Relaxed structures from a DFT study of the aqueous cleavage of the Ge-O bond of Ge(OH)3-OSiH3 (a cluster model of SiGe's oxide) by F⁻; 3 further explicit waters

They can include metastable forms and fragments. Learned potentials proposed many of the starting structures.

The reactants' complex (1 F, 1 Ge, 12 H, 7 O and 1 Si atoms, charge -1, singlet), relaxed in B3LYP-D4 in a continuum of water:
22
pbc="F F F"
O -0.272 -1.809 -0.313
Ge -0.245 -0.545 0.924
O -1.254 0.851 0.51
O 1.393 -0.103 1.419
O -0.978 -1.268 2.365
Si -2.431 -1.188 3.141
F 1.512 1.152 -2.523
O 1.491 -1.408 -2.291
O 2.517 1.694 -0.22
O -0.972 1.613 -2.042
H 0.402 -1.658 -1.036
H -1.16 1.125 -0.447
H 1.806 0.573 0.808
H -3.55 -1.417 2.193
H -2.434 -2.245 4.178
H -2.61 0.138 3.785
H 1.543 -0.413 -2.405
H 2.382 -1.682 -2.025
H 2.228 2.588 0.016
H 2.135 1.526 -1.132
H -1.489 1.042 -2.629
H -0.013 1.433 -2.275

The products' complex (1 F, 1 Ge, 12 H, 7 O and 1 Si atoms, charge -1, singlet), relaxed in B3LYP-D4 in a continuum of water:
22
pbc="F F F"
O -1.42 1.225 -0.024
Ge -1.479 -0.081 -1.279
O 0.328 0.221 -1.635
O -1.18 -1.804 -0.782
O 2.201 0.016 0.146
Si 2.686 1.356 0.977
F -3.317 -0.327 -0.875
O 0.704 -2.054 1.262
O -0.511 0.208 2.486
O -1.932 0.267 -2.994
H -2.323 1.394 0.29
H 0.618 -0.279 -2.412
H -2.023 -2.219 -0.537
H 3.037 0.94 2.356
H 1.612 2.38 1.016
H 3.889 1.962 0.347
H -0.092 -0.63 2.196
H 0.028 -2.049 0.546
H 1.476 0.114 -0.554
H -0.788 0.618 1.639
H 1.376 -1.418 0.933
H -2.89 0.161 -3.102

An intermediate (1 F, 1 Ge, 12 H, 7 O and 1 Si atoms, charge -1, singlet), relaxed in B3LYP-D4 in a continuum of water:
22
pbc="F F F"
O -1.599 -0.299 1.11
Ge -0.031 0.581 1.324
O -0.028 2.326 1.786
O 1.531 -0.331 1.194
O 0.026 1.011 -0.485
Si -0.244 2.433 -1.255
F -0.077 0.125 3.167
O 2.041 -2.45 -0.472
O 0.326 -1.119 -2.228
O -2.137 -1.903 -1.114
H -1.87 -0.685 1.958
H -0.076 2.41 2.751
H 1.776 -0.649 2.078
H 0.833 3.426 -1.003
H -1.544 3.043 -0.873
H -0.274 2.144 -2.713
H 1.619 -3.23 -0.082
H 1.85 -1.715 0.161
H 0.953 -1.696 -1.738
H 0.244 -0.335 -1.636
H -1.314 -1.731 -1.622
H -2.006 -1.358 -0.306
